Relaxed point defects in FeAsSe (P21/c)

Each is one defect in a periodic cell, named by the atoms that it adds and removes. Nearby atoms may have rearranged, and its site needn't be the most stable one. Unless it was free, the lattice is the bulk crystal's, which may come from another functional.

One Fe vacancy (As24Fe23Se24, charge +2), relaxed in r2SCAN:
71
Lattice="1.2791 0 10.9375 8.2058 -5.8382 -5.47 8.2058 5.8382 -5.47" pbc="T T T"
Se 15.12 -0.761 -9.962
As 13.46 0.774 -8.895
Fe 13.254 -0.006 -6.62
Se 15.39 0.797 -6.452
As 12.274 2.123 -6.156
As 10.001 -2.101 -4.792
As 10.106 3.63 -4.808
Se 6.878 -0.772 -4.503
Se 12.772 -0.768 -4.508
Fe 9.049 0.008 -4.331
Fe 14.943 -0.002 -4.337
Fe 6.243 -2.925 -3.878
Fe 12.089 -2.941 -3.885
Fe 6.224 2.926 -3.88
Fe 12.126 2.907 -3.882
Se 8.422 -3.675 -3.68
Se 8.379 2.144 -3.72
As 5.224 0.785 -3.419
As 11.134 0.787 -3.407
As 8.868 -0.786 -2.068
As 14.762 -0.79 -2.069
Se 11.613 -2.152 -1.76
Se 5.713 -2.146 -1.775
Se 5.703 3.685 -1.773
Se 11.619 3.666 -1.772
As 8.811 4.973 -1.844
Fe 7.881 -2.907 -1.602
Fe 7.884 2.924 -1.609
Fe 5.05 0.006 -1.15
Fe 16.829 -0.002 -1.166
Fe 10.948 -0.004 -1.149
Se 7.224 0.763 -0.966
Se 13.122 0.767 -0.982
As 9.948 -3.696 -0.673
As 4.07 2.109 -0.707
As 9.973 2.111 -0.677
As 7.721 -2.115 0.675
As 13.634 -2.109 0.666
As 7.717 3.716 0.692
Se 4.575 -0.783 0.954
Se 10.466 -0.766 0.972
Fe 6.737 0.006 1.141
Fe 12.636 0.001 1.132
Fe 9.802 -2.915 1.588
Fe 9.804 2.919 1.584
Se 11.968 -3.685 1.742
Se 6.086 -3.689 1.763
Se 11.978 2.148 1.756
Se 6.072 2.151 1.755
As 8.816 -5.037 2.055
As 8.824 0.792 2.062
As 3.081 0.866 2.139
As 6.571 -0.802 3.399
As 12.457 -0.795 3.39
Se 9.305 -2.16 3.708
Se 9.302 3.694 3.707
Fe 11.469 -2.951 3.876
Fe 5.582 -2.922 3.878
Fe 5.577 2.922 3.865
Fe 11.476 2.922 3.871
Fe 2.675 -0.009 4.256
Fe 8.643 -0.002 4.324
Se 4.921 0.768 4.482
Se 10.809 0.764 4.479
As 7.669 -3.727 4.797
As 7.664 2.128 4.79
As 5.42 -2.125 6.138
Se 2.265 -0.772 6.446
Fe 4.419 0.001 6.578
As 4.231 -0.772 8.88
Se 2.572 0.76 9.963

One Fe vacancy (As24Fe23Se24, charge -2, atomic moments summing to 2 μB), loosely relaxed in r2SCAN:
71
Lattice="1.2791 0 10.9375 8.2058 -5.8382 -5.47 8.2058 5.8382 -5.47" pbc="T T T"
Se 15.126 -0.749 -9.946
As 13.478 0.767 -8.912
Fe 13.231 -0.002 -6.646
Se 15.394 0.762 -6.433
As 12.261 2.124 -6.152
As 10.016 -2.133 -4.774
As 10.099 3.681 -4.773
Se 6.893 -0.775 -4.495
Se 12.785 -0.77 -4.509
Fe 9.054 0.002 -4.322
Fe 14.947 0.002 -4.293
Fe 6.245 -2.929 -3.89
Fe 12.142 -2.932 -3.889
Fe 6.202 2.911 -3.896
Fe 12.13 2.89 -3.89
Se 8.425 -3.702 -3.661
Se 8.383 2.151 -3.699
As 5.256 0.806 -3.422
As 11.14 0.785 -3.419
As 8.861 -0.791 -2.062
As 14.721 -0.798 -2.047
As 8.772 4.97 -1.987
Se 5.705 -2.152 -1.78
Se 11.612 -2.152 -1.779
Se 5.703 3.677 -1.772
Se 11.601 3.671 -1.796
Fe 7.876 -2.903 -1.587
Fe 7.88 2.918 -1.554
Fe 5.039 -0.007 -1.172
Fe 10.938 0.002 -1.165
Fe 16.79 0.01 -1.244
Se 7.221 0.758 -0.96
Se 13.107 0.775 -0.964
As 9.946 -3.714 -0.71
As 4.057 2.12 -0.688
As 9.967 2.117 -0.68
As 7.723 -2.116 0.679
As 13.631 -2.117 0.681
As 7.732 3.725 0.692
Se 4.596 -0.758 0.977
Se 10.471 -0.768 0.959
Fe 6.782 -0.006 1.165
Fe 12.638 0 1.159
Fe 9.804 -2.923 1.555
Fe 9.815 2.911 1.579
Se 6.09 -3.689 1.783
Se 11.984 -3.694 1.765
Se 6.094 2.146 1.772
Se 11.985 2.151 1.774
As 8.853 -5.04 2.013
As 3.021 0.856 2
As 8.835 0.791 2.062
As 6.559 -0.784 3.421
As 12.439 -0.807 3.403
Se 9.315 -2.153 3.692
Se 9.306 3.687 3.7
Fe 5.584 -2.908 3.905
Fe 11.473 -2.917 3.87
Fe 5.583 2.929 3.896
Fe 11.472 2.92 3.891
Fe 2.638 -0.003 4.175
Fe 8.644 0.001 4.323
Se 4.863 0.753 4.482
Se 10.809 0.772 4.495
As 7.667 -3.709 4.788
As 7.655 2.122 4.789
As 5.427 -2.116 6.167
Se 2.291 -0.761 6.381
Fe 4.482 -0.009 6.683
As 4.194 -0.767 8.917
Se 2.591 0.765 10.018

One Fe vacancy (As24Fe23Se24, charge -4), loosely relaxed in r2SCAN:
71
Lattice="1.2791 0 10.9375 8.2058 -5.8382 -5.47 8.2058 5.8382 -5.47" pbc="T T T"
Se 15.158 -0.741 -9.929
As 13.471 0.759 -8.907
Fe 13.258 -0.005 -6.633
Se 15.421 0.765 -6.424
As 12.268 2.123 -6.146
As 10.018 -2.135 -4.776
As 10.102 3.68 -4.783
Se 6.88 -0.768 -4.502
Se 12.785 -0.764 -4.506
Fe 9.045 0.002 -4.321
Fe 14.93 0.004 -4.31
Fe 6.214 -2.911 -3.898
Fe 12.144 -2.917 -3.874
Fe 6.195 2.916 -3.901
Fe 12.13 2.888 -3.881
Se 8.409 -3.693 -3.672
Se 8.377 2.153 -3.704
As 5.214 0.794 -3.423
As 11.131 0.787 -3.416
As 8.863 -0.792 -2.063
As 14.765 -0.795 -2.049
As 8.784 4.994 -2.029
Se 11.618 -2.157 -1.772
Se 5.712 -2.149 -1.779
Se 5.715 3.669 -1.769
Se 11.61 3.677 -1.781
Fe 7.89 -2.902 -1.571
Fe 7.888 2.907 -1.553
Fe 5.036 -0.006 -1.165
Fe 10.935 -0.005 -1.158
Fe 16.797 0.008 -1.229
Se 7.212 0.76 -0.968
Se 13.108 0.765 -0.976
Se 1.34 0.759 -0.88
As 9.958 -3.729 -0.68
As 4.053 2.114 -0.673
As 9.964 2.121 -0.673
As 7.73 -2.121 0.68
As 13.641 -2.11 0.659
As 7.73 3.728 0.678
Se 4.584 -0.754 0.977
Se 10.476 -0.769 0.966
Fe 12.638 0.005 1.144
Fe 6.776 -0.004 1.16
Fe 9.802 -2.92 1.567
Fe 9.807 2.913 1.576
Se 6.084 -3.694 1.77
Se 11.97 -3.687 1.752
Se 6.086 2.151 1.764
Se 11.976 2.15 1.768
As 2.958 0.847 2.003
As 8.827 -5.042 2.066
As 8.831 0.795 2.064
As 6.568 -0.8 3.41
As 12.465 -0.8 3.393
Se 9.324 -2.16 3.7
Se 9.313 3.706 3.706
Fe 5.585 -2.921 3.889
Fe 11.487 -2.914 3.86
Fe 5.58 2.925 3.876
Fe 11.478 2.902 3.885
Fe 2.701 -0.011 4.288
Fe 8.644 -0.001 4.317
Se 4.874 0.759 4.451
Se 10.811 0.762 4.496
As 7.664 -3.736 4.786
As 7.653 2.136 4.786
As 5.416 -2.115 6.138
Se 2.256 -0.767 6.408
Fe 4.425 -0.004 6.605
As 4.209 -0.754 8.896

One Fe vacancy (As24Fe23Se24, charge -1, atomic moments summing to 2.9 μB), loosely relaxed in r2SCAN:
71
Lattice="1.2791 0 10.9375 8.2058 -5.8382 -5.47 8.2058 5.8382 -5.47" pbc="T T T"
Se 15.157 -0.75 -9.914
As 13.482 0.771 -8.914
Fe 13.226 -0.004 -6.651
Se 15.382 0.772 -6.429
As 12.256 2.119 -6.158
As 10.003 -2.124 -4.78
As 10.106 3.674 -4.788
Se 6.893 -0.774 -4.499
Se 12.782 -0.767 -4.511
Fe 9.052 0.007 -4.324
Fe 14.95 -0.004 -4.293
Fe 6.241 -2.925 -3.89
Fe 12.121 -2.937 -3.899
Fe 6.214 2.915 -3.893
Fe 12.131 2.88 -3.898
Se 8.422 -3.688 -3.665
Se 8.39 2.151 -3.709
As 5.262 0.807 -3.433
As 11.136 0.781 -3.42
As 8.862 -0.79 -2.065
As 14.72 -0.797 -2.041
As 8.769 4.976 -1.95
Se 5.701 -2.152 -1.784
Se 11.609 -2.147 -1.775
Se 5.701 3.679 -1.773
Se 11.601 3.667 -1.803
Fe 7.873 -2.899 -1.586
Fe 7.879 2.926 -1.568
Fe 5.028 0.001 -1.188
Fe 10.938 0.004 -1.164
Fe 16.8 0.014 -1.24
Se 7.222 0.755 -0.954
Se 13.11 0.777 -0.962
As 9.943 -3.71 -0.711
As 4.051 2.126 -0.703
As 9.973 2.117 -0.689
As 7.717 -2.125 0.684
As 13.635 -2.113 0.689
As 7.727 3.728 0.696
Se 4.589 -0.776 0.961
Se 10.469 -0.77 0.956
Fe 6.774 -0.012 1.184
Fe 12.642 -0.004 1.159
Fe 9.802 -2.925 1.553
Fe 9.813 2.911 1.571
Se 6.089 -3.696 1.783
Se 11.984 -3.691 1.765
Se 6.088 2.148 1.771
Se 11.987 2.147 1.772
As 8.852 -5.041 2.013
As 3.045 0.858 2.048
As 8.844 0.793 2.063
As 6.562 -0.791 3.432
As 12.434 -0.812 3.402
Se 9.313 -2.153 3.69
Se 9.308 3.688 3.699
Fe 5.588 -2.909 3.905
Fe 11.47 -2.917 3.87
Fe 5.583 2.928 3.904
Fe 11.471 2.915 3.884
Fe 2.638 -0.001 4.165
Fe 8.646 0.004 4.321
Se 4.877 0.755 4.49
Se 10.813 0.771 4.493
As 7.673 -3.709 4.79
As 7.667 2.124 4.787
As 5.422 -2.12 6.166
Se 2.29 -0.763 6.386
Fe 4.475 -0.01 6.677
As 4.18 -0.771 8.914
Se 2.596 0.764 10.023

One Fe vacancy (As24Fe23Se24, charge -3, atomic moments summing to 1 μB), loosely relaxed in r2SCAN:
71
Lattice="1.2791 0 10.9375 8.2058 -5.8382 -5.47 8.2058 5.8382 -5.47" pbc="T T T"
Se 15.164 -0.74 -9.909
As 13.468 0.759 -8.901
Fe 13.248 -0.001 -6.626
Se 15.402 0.769 -6.437
As 12.262 2.119 -6.144
As 10.019 -2.126 -4.781
As 10.109 3.674 -4.788
Se 6.889 -0.768 -4.495
Se 12.788 -0.762 -4.502
Fe 9.053 0.002 -4.328
Fe 14.938 0.005 -4.316
Fe 6.234 -2.914 -3.877
Fe 12.147 -2.916 -3.884
Fe 6.212 2.915 -3.878
Fe 12.137 2.882 -3.881
Se 8.413 -3.677 -3.673
Se 8.389 2.149 -3.711
As 5.243 0.797 -3.41
As 11.137 0.784 -3.412
As 8.863 -0.788 -2.067
As 14.763 -0.798 -2.043
As 8.74 4.983 -2.045
Se 11.615 -2.158 -1.776
Se 5.704 -2.147 -1.767
Se 5.703 3.676 -1.762
Se 11.597 3.673 -1.798
Fe 7.874 -2.897 -1.592
Fe 7.869 2.907 -1.574
Fe 5.051 -0.009 -1.151
Fe 10.939 -0.005 -1.154
Fe 16.804 0.007 -1.216
Se 7.217 0.756 -0.965
Se 13.11 0.767 -0.976
Se 1.34 0.766 -0.869
As 9.94 -3.717 -0.698
As 4.057 2.115 -0.681
As 9.96 2.121 -0.676
As 7.731 -2.122 0.678
As 13.646 -2.118 0.665
As 7.733 3.726 0.678
Se 4.593 -0.761 0.981
Se 10.473 -0.77 0.968
Fe 12.636 0.001 1.138
Fe 6.776 -0.004 1.155
Fe 9.804 -2.924 1.569
Fe 9.811 2.915 1.581
Se 6.091 -3.694 1.775
Se 11.979 -3.696 1.761
Se 11.981 2.15 1.763
Se 6.091 2.15 1.767
As 2.986 0.858 1.962
As 8.841 -5.053 2.062
As 8.832 0.797 2.067
As 6.555 -0.789 3.417
As 12.458 -0.801 3.389
Se 9.317 -2.159 3.7
Se 9.313 3.705 3.708
Fe 5.579 -2.916 3.891
Fe 11.48 -2.913 3.859
Fe 5.576 2.921 3.88
Fe 11.473 2.899 3.88
Fe 2.631 -0.002 4.17
Fe 8.639 -0.001 4.325
Se 4.854 0.746 4.476
Se 10.808 0.761 4.489
As 7.664 -3.732 4.795
As 7.647 2.133 4.794
As 5.422 -2.112 6.151
Se 2.276 -0.756 6.375
Fe 4.47 -0.007 6.677
As 4.206 -0.761 8.921

One As vacancy (As23Fe24Se24, charge +1, atomic moments summing to 1.9 μB), loosely relaxed in r2SCAN:
71
Lattice="1.2791 0 10.9375 8.2058 -5.8382 -5.47 8.2058 5.8382 -5.47" pbc="T T T"
Se 15.063 -0.743 -9.985
As 13.431 0.808 -8.885
Fe 13.263 0.009 -6.637
Se 15.419 0.777 -6.43
As 12.297 2.117 -6.157
As 10.06 3.681 -4.782
Se 12.706 -0.79 -4.552
Se 6.851 -0.75 -4.495
Fe 14.924 -0.015 -4.302
Fe 9.005 0.084 -4.261
Fe 12.141 -2.973 -3.949
Fe 6.202 -2.936 -3.888
Fe 6.209 2.923 -3.898
Fe 12.111 2.909 -3.888
Se 8.457 -3.542 -3.713
Se 8.38 2.194 -3.671
As 5.234 0.803 -3.417
As 11.141 0.811 -3.426
As 14.719 -0.809 -2.051
As 8.828 -0.794 -2.027
As 8.847 5.032 -1.987
Se 5.722 -2.155 -1.764
Se 11.593 -2.158 -1.834
Se 5.723 3.694 -1.771
Se 11.623 3.68 -1.769
Fe 7.894 2.933 -1.558
Fe 7.899 -2.917 -1.546
Fe 5.053 0.002 -1.162
Fe 10.917 0.013 -1.187
Fe 16.802 0.015 -1.226
Se 7.219 0.771 -0.951
Se 13.11 0.765 -0.963
As 10.013 -3.73 -0.753
As 4.111 2.089 -0.702
As 9.967 2.127 -0.68
As 7.659 -2.093 0.704
As 13.602 -2.112 0.689
As 7.708 3.711 0.694
Se 10.454 -0.766 0.945
Se 4.578 -0.782 0.966
Fe 6.738 -0.009 1.167
Fe 12.634 -0.01 1.172
Fe 0.864 0.055 1.215
Fe 9.727 -2.929 1.48
Fe 9.794 2.911 1.572
Se 11.97 -3.699 1.735
Se 6.062 -3.695 1.775
Se 6.102 2.141 1.781
Se 11.967 2.144 1.768
As 8.805 -5.041 2
As 2.974 0.794 2.05
As 8.822 0.786 2.049
As 6.567 -0.811 3.423
As 12.475 -0.799 3.427
Se 9.307 3.681 3.696
Se 9.39 -2.165 3.778
Fe 5.582 -2.924 3.89
Fe 11.574 -2.95 3.874
Fe 5.609 2.922 3.934
Fe 11.496 2.928 3.906
Fe 2.74 -0.005 4.279
Fe 8.638 0.009 4.304
Se 4.938 0.752 4.508
Se 10.818 0.76 4.516
As 7.665 -3.702 4.785
As 7.685 2.117 4.791
As 5.406 -2.134 6.149
Se 2.264 -0.774 6.438
Fe 4.447 -0.018 6.639
As 4.259 -0.811 8.89
Se 2.614 0.752 9.938

One As vacancy (As23Fe24Se24, charge +3), relaxed in r2SCAN:
71
Lattice="1.2791 0 10.9375 8.2058 -5.8382 -5.47 8.2058 5.8382 -5.47" pbc="T T T"
Se 15.068 -0.769 -9.987
As 13.42 0.791 -8.884
Fe 13.275 0.011 -6.621
Se 15.437 0.76 -6.418
As 12.286 2.127 -6.154
As 10.041 3.72 -4.798
Se 12.718 -0.785 -4.538
Se 6.832 -0.733 -4.505
Fe 14.914 -0.001 -4.327
Fe 8.965 0.108 -4.321
Fe 12.167 -2.961 -3.919
Fe 6.238 -2.909 -3.886
Fe 6.203 2.931 -3.886
Fe 12.107 2.916 -3.874
Se 8.37 2.185 -3.704
Se 8.26 -3.802 -3.622
As 5.21 0.807 -3.409
As 11.093 0.799 -3.413
As 8.882 -0.754 -2.056
As 14.766 -0.793 -2.062
As 8.882 5.041 -2.039
Se 11.628 -2.156 -1.776
Se 5.738 -2.145 -1.762
Se 5.734 3.7 -1.766
Se 11.624 3.68 -1.755
Fe 7.93 -2.914 -1.621
Fe 7.891 2.921 -1.592
Fe 5.061 -0.009 -1.148
Fe 10.957 -0.007 -1.145
Fe 16.853 -0.002 -1.143
Se 7.227 0.768 -0.971
Se 13.123 0.768 -0.98
As 9.982 -3.721 -0.684
As 4.096 2.104 -0.693
As 9.971 2.121 -0.673
As 7.722 -2.121 0.69
As 13.624 -2.098 0.68
As 7.725 3.727 0.683
Se 4.565 -0.776 0.972
Se 10.465 -0.767 0.978
Fe 6.74 -0.006 1.14
Fe 12.631 0.011 1.142
Fe 0.84 0.071 1.144
Fe 9.794 -2.911 1.598
Fe 9.792 2.922 1.598
Se 11.964 -3.694 1.73
Se 6.057 -3.698 1.764
Se 6.087 2.139 1.768
Se 11.963 2.155 1.759
As 8.808 -5.042 2.055
As 2.955 0.782 2.074
As 8.823 0.79 2.066
As 6.581 -0.804 3.409
As 12.476 -0.802 3.423
Se 9.365 -2.159 3.75
Se 9.309 3.687 3.713
Fe 11.554 -2.963 3.819
Fe 5.589 -2.922 3.873
Fe 5.578 2.916 3.871
Fe 11.483 2.925 3.874
Fe 2.755 -0.01 4.326
Fe 8.656 -0.001 4.342
Se 4.927 0.762 4.492
Se 10.814 0.779 4.498
As 7.671 -3.71 4.788
As 7.658 2.127 4.79
As 5.402 -2.124 6.13
Se 2.253 -0.768 6.445
Fe 4.423 0.002 6.609
As 4.264 -0.811 8.876
Se 2.608 0.751 9.918

One As vacancy (As23Fe24Se24, charge -1, atomic moments summing to 3.8 μB), loosely relaxed in r2SCAN:
71
Lattice="1.2791 0 10.9375 8.2058 -5.8382 -5.47 8.2058 5.8382 -5.47" pbc="T T T"
Se 15.083 -0.747 -9.961
As 13.444 0.803 -8.879
Fe 13.251 0.008 -6.622
Se 15.422 0.776 -6.441
As 12.279 2.126 -6.144
As 10.04 3.735 -4.789
Se 6.807 -0.767 -4.519
Se 12.731 -0.789 -4.528
Fe 9.024 0.024 -4.294
Fe 14.931 -0.002 -4.311
Fe 12.152 -2.971 -3.918
Fe 6.207 -2.927 -3.88
Fe 6.19 2.938 -3.878
Fe 12.111 2.914 -3.882
Se 8.482 -3.548 -3.754
Se 8.358 2.236 -3.68
As 5.206 0.81 -3.404
As 11.164 0.797 -3.403
As 14.761 -0.803 -2.061
As 8.86 5.064 -2.053
As 8.865 -0.83 -2.024
Se 5.719 -2.158 -1.765
Se 11.597 -2.176 -1.815
Se 5.719 3.698 -1.76
Se 11.623 3.687 -1.764
Fe 7.873 -2.926 -1.58
Fe 7.886 2.939 -1.563
Fe 5.059 0.002 -1.155
Fe 10.941 0 -1.163
Fe 16.843 0.002 -1.161
Se 7.231 0.764 -0.971
Se 13.127 0.765 -0.967
As 9.961 -3.721 -0.69
As 4.082 2.105 -0.686
As 9.97 2.123 -0.681
As 7.72 -2.129 0.68
As 13.617 -2.126 0.66
As 7.71 3.72 0.688
Se 4.569 -0.774 0.972
Se 10.47 -0.777 0.965
Fe 6.739 -0.011 1.143
Fe 0.85 0.007 1.163
Fe 12.648 -0.005 1.159
Fe 9.789 -2.928 1.558
Fe 9.793 2.915 1.573
Se 11.959 -3.696 1.716
Se 6.074 -3.689 1.774
Se 6.101 2.143 1.78
Se 11.966 2.15 1.759
As 8.811 -5.035 2.055
As 2.906 0.788 2.063
As 8.813 0.78 2.054
As 6.573 -0.802 3.4
As 12.478 -0.803 3.415
Se 9.308 3.684 3.705
Fe 11.549 -2.952 3.833
Se 9.371 -2.166 3.766
Fe 5.587 -2.917 3.89
Fe 5.607 2.91 3.906
Fe 11.483 2.918 3.888
Fe 2.743 -0.006 4.317
Fe 8.635 0.004 4.31
Se 4.922 0.759 4.494
Se 10.801 0.764 4.463
As 7.68 -3.714 4.803
As 7.659 2.123 4.794
As 5.405 -2.123 6.15
Se 2.251 -0.77 6.438
Fe 4.421 -0.007 6.612
As 4.25 -0.795 8.88
Se 2.611 0.767 9.977

One As vacancy (As23Fe24Se24, charge -3, atomic moments summing to 2 μB), loosely relaxed in r2SCAN:
71
Lattice="1.2791 0 10.9375 8.2058 -5.8382 -5.47 8.2058 5.8382 -5.47" pbc="T T T"
Se 15.078 -0.746 -9.964
As 13.432 0.799 -8.874
Fe 13.258 0.003 -6.621
Se 15.424 0.777 -6.437
As 12.274 2.12 -6.14
As 10.023 3.733 -4.784
Se 6.856 -0.763 -4.489
Se 12.73 -0.796 -4.531
Fe 14.932 -0.004 -4.316
Fe 9.01 0.073 -4.266
Fe 12.157 -2.976 -3.953
Fe 6.194 -2.935 -3.867
Fe 6.189 2.949 -3.881
Fe 12.11 2.913 -3.886
Se 8.459 -3.559 -3.755
Se 8.361 2.214 -3.694
As 5.221 0.807 -3.415
As 11.133 0.784 -3.428
As 8.862 -0.835 -2.059
As 14.769 -0.803 -2.058
As 8.866 5.068 -2.065
Se 11.577 -2.175 -1.854
Se 5.717 -2.158 -1.758
Se 5.723 3.696 -1.764
Se 11.627 3.688 -1.766
Fe 7.863 -2.933 -1.582
Fe 7.893 2.944 -1.564
Fe 5.056 0.003 -1.156
Fe 10.938 0.004 -1.169
Fe 16.853 0.006 -1.155
Se 7.231 0.766 -0.97
Se 13.121 0.761 -0.963
As 9.962 -3.713 -0.691
As 4.077 2.115 -0.686
As 9.971 2.121 -0.683
As 7.72 -2.127 0.684
As 13.607 -2.126 0.661
As 7.711 3.719 0.686
Se 4.568 -0.775 0.97
Se 10.466 -0.786 0.958
Fe 6.736 -0.012 1.142
Fe 0.834 0.012 1.153
Fe 12.638 -0.009 1.161
Fe 9.782 -2.93 1.543
Fe 9.796 2.918 1.575
Se 6.071 -3.69 1.769
Se 11.96 -3.693 1.755
Se 6.076 2.145 1.772
Se 11.965 2.142 1.763
As 2.898 0.795 2.047
As 8.806 -5.03 2.055
As 8.811 0.78 2.057
As 6.579 -0.802 3.405
As 12.475 -0.816 3.425
Se 9.32 3.687 3.707
Fe 11.572 -2.966 3.841
Se 9.406 -2.167 3.8
Fe 5.591 -2.921 3.893
Fe 5.613 2.915 3.915
Fe 11.491 2.918 3.883
Fe 2.747 0.003 4.312
Fe 8.632 0.011 4.306
Se 4.923 0.77 4.499
Se 10.82 0.751 4.505
As 7.688 -3.708 4.809
As 7.658 2.129 4.794
As 5.414 -2.125 6.153
Se 2.256 -0.764 6.435
Fe 4.426 -0.009 6.61
As 4.251 -0.797 8.878
Se 2.618 0.774 9.976

One As vacancy (As23Fe24Se24, charge +2, atomic moments summing to 3 μB), relaxed in r2SCAN:
71
Lattice="1.2791 0 10.9375 8.2058 -5.8382 -5.47 8.2058 5.8382 -5.47" pbc="T T T"
Se 15.056 -0.757 -9.996
As 13.425 0.807 -8.914
Fe 13.236 0.015 -6.676
Se 15.428 0.767 -6.416
As 12.275 2.133 -6.18
As 10.043 3.684 -4.807
Se 12.679 -0.762 -4.564
Se 6.828 -0.747 -4.512
Fe 14.934 -0.025 -4.274
Fe 8.978 0.091 -4.278
Fe 12.196 -2.984 -3.88
Fe 6.181 -2.928 -3.924
Fe 6.201 2.925 -3.892
Fe 12.086 2.913 -3.914
Se 8.44 -3.525 -3.695
Se 8.365 2.191 -3.685
As 5.216 0.807 -3.418
As 11.105 0.812 -3.414
As 8.862 -0.776 -2.027
As 14.732 -0.814 -2.04
As 8.862 5.043 -1.993
Se 5.74 -2.157 -1.76
Se 11.624 -2.148 -1.794
Se 5.719 3.695 -1.776
Se 11.625 3.665 -1.763
Fe 7.89 2.928 -1.565
Fe 7.969 -2.914 -1.447
Fe 5.059 0.004 -1.159
Fe 10.945 0.009 -1.17
Fe 16.828 0.007 -1.197
Se 7.226 0.77 -0.952
Se 13.12 0.763 -0.959
As 10.06 -3.764 -0.744
As 4.11 2.098 -0.697
As 9.977 2.116 -0.673
As 7.64 -2.08 0.748
As 13.606 -2.121 0.67
As 7.731 3.716 0.691
Se 10.453 -0.762 0.943
Se 4.573 -0.782 0.957
Fe 6.736 -0.006 1.173
Fe 12.622 -0.005 1.156
Fe 0.85 0.056 1.205
Fe 9.723 -2.926 1.467
Fe 9.8 2.918 1.585
Se 11.949 -3.694 1.702
Se 6.048 -3.701 1.783
Se 6.16 2.131 1.805
Se 11.956 2.143 1.762
As 8.813 -5.041 2.014
As 2.956 0.746 2.064
As 8.84 0.792 2.061
As 6.577 -0.803 3.431
As 12.444 -0.807 3.417
Se 9.303 3.683 3.692
Fe 11.564 -2.961 3.846
Se 9.387 -2.157 3.755
Fe 5.608 -2.924 3.923
Fe 5.597 2.912 3.889
Fe 11.474 2.928 3.875
Fe 2.762 -0.019 4.306
Fe 8.642 0.008 4.315
Se 4.94 0.754 4.498
Se 10.807 0.772 4.511
As 7.706 -3.721 4.76
As 7.665 2.125 4.794
As 5.37 -2.117 6.16
Se 2.259 -0.777 6.437
Fe 4.426 -0.01 6.611
As 4.258 -0.807 8.875
Se 2.608 0.755 9.929

One As vacancy (As23Fe24Se24, charge -2, atomic moments summing to 2.8 μB), loosely relaxed in r2SCAN:
71
Lattice="1.2791 0 10.9375 8.2058 -5.8382 -5.47 8.2058 5.8382 -5.47" pbc="T T T"
Se 15.083 -0.748 -9.961
As 13.443 0.802 -8.881
Fe 13.254 0.008 -6.626
Se 15.425 0.776 -6.438
As 12.281 2.126 -6.141
As 10.023 3.73 -4.773
Se 6.854 -0.761 -4.496
Se 12.73 -0.784 -4.526
Fe 14.936 -0.005 -4.306
Fe 9.002 0.078 -4.273
Fe 12.149 -2.976 -3.919
Fe 6.202 -2.93 -3.883
Fe 6.184 2.945 -3.887
Fe 12.116 2.912 -3.884
Se 8.477 -3.552 -3.755
Se 8.358 2.213 -3.692
As 5.223 0.804 -3.418
As 11.129 0.788 -3.431
As 8.859 -0.827 -2.067
As 14.762 -0.804 -2.058
As 8.863 5.063 -2.058
Se 5.722 -2.158 -1.766
Se 11.592 -2.173 -1.82
Se 5.721 3.697 -1.767
Se 11.625 3.685 -1.768
Fe 7.877 -2.926 -1.574
Fe 7.888 2.942 -1.561
Fe 5.054 0.003 -1.158
Fe 10.934 0.002 -1.171
Fe 16.843 0.005 -1.158
Se 7.233 0.763 -0.968
Se 13.121 0.762 -0.966
As 9.963 -3.723 -0.692
As 4.086 2.106 -0.688
As 9.969 2.121 -0.688
As 7.72 -2.128 0.679
As 13.616 -2.123 0.662
As 7.708 3.72 0.687
Se 4.569 -0.777 0.972
Se 10.466 -0.778 0.96
Fe 6.74 -0.011 1.149
Fe 0.843 0.01 1.163
Fe 12.644 -0.007 1.165
Fe 9.787 -2.932 1.555
Fe 9.791 2.915 1.569
Se 11.96 -3.699 1.713
Se 6.073 -3.69 1.775
Se 6.1 2.14 1.783
Se 11.966 2.15 1.765
As 8.811 -5.039 2.056
As 2.9 0.784 2.058
As 8.815 0.779 2.059
As 6.576 -0.803 3.408
As 12.471 -0.795 3.422
Se 9.315 3.682 3.709
Fe 11.549 -2.955 3.834
Se 9.373 -2.162 3.767
Fe 5.587 -2.92 3.893
Fe 5.606 2.912 3.908
Fe 11.494 2.924 3.895
Fe 2.744 -0.007 4.312
Fe 8.635 0.007 4.304
Se 4.921 0.76 4.492
Se 10.819 0.756 4.506
As 7.679 -3.712 4.803
As 7.658 2.121 4.795
As 5.412 -2.123 6.151
Se 2.254 -0.77 6.435
Fe 4.426 -0.009 6.609
As 4.249 -0.793 8.88
Se 2.611 0.767 9.984
